Relaxed point defects in NbC (Fm-3m)

Each is one defect in a periodic cell, named by the atoms that it adds and removes. Nearby atoms may have rearranged, and its site needn't be the most stable one. Unless it was free, the lattice is the bulk crystal's, which may come from another functional.

Ga in place of one Nb atom (C27GaNb26), relaxed in r2SCAN:
54
Lattice="6.7226 0 -6.7226 -6.7226 -6.7226 0 0 6.7226 -6.7226" pbc="T T T"
Nb -2.247 0.002 -11.193
C 0.004 0.002 -11.219
C 2.241 2.239 -11.207
Nb 0.004 2.253 -11.192
C 4.49 4.488 -11.207
Nb -2.233 -2.234 -8.958
C 0.005 -2.235 -8.958
Nb 2.243 -2.236 -8.96
Nb -4.467 0.002 -8.973
C -2.232 0.003 -8.958
C 2.242 0.003 -8.958
Nb -2.234 2.24 -8.959
C 0.005 2.239 -8.958
Nb 2.244 2.242 -8.961
C 4.49 2.239 -8.958
Nb 0.004 4.474 -8.972
C 2.241 4.488 -8.958
Nb 0.004 0.002 -8.95
Nb -2.247 -4.469 -6.721
C 0.005 -4.495 -6.721
Nb -4.467 -2.249 -6.721
C -2.232 -2.234 -6.721
Nb 0.005 -2.226 -6.721
C 2.242 -2.234 -6.721
Ga -6.717 0.003 -6.72
C -4.494 0.003 -6.721
Nb -2.224 0.003 -6.721
C 0.005 0.003 -6.721
Nb 2.234 0.003 -6.721
C 4.503 0.003 -6.721
C -2.232 2.24 -6.721
Nb 0.004 2.232 -6.721
C 2.241 2.239 -6.721
Nb -4.467 2.254 -6.721
Nb -2.247 4.475 -6.721
C 0.005 4.501 -6.721
Nb -4.478 -4.48 -4.481
C -2.232 -4.483 -4.484
Nb -6.719 -2.249 -4.47
C -4.481 -2.234 -4.484
Nb -2.233 -2.235 -4.484
C 0.005 -2.235 -4.484
Nb 2.243 -2.237 -4.482
Nb -4.467 0.002 -4.469
C -2.232 0.003 -4.484
Nb 0.004 0.002 -4.492
C 2.241 0.003 -4.484
Nb -2.234 2.241 -4.483
C 0.005 2.239 -4.484
Nb -6.719 -4.469 -2.25
C -4.481 -4.483 -2.235
C -2.232 -2.234 -2.235
Nb -2.247 0.002 -2.249
C 0.005 0.002 -2.223
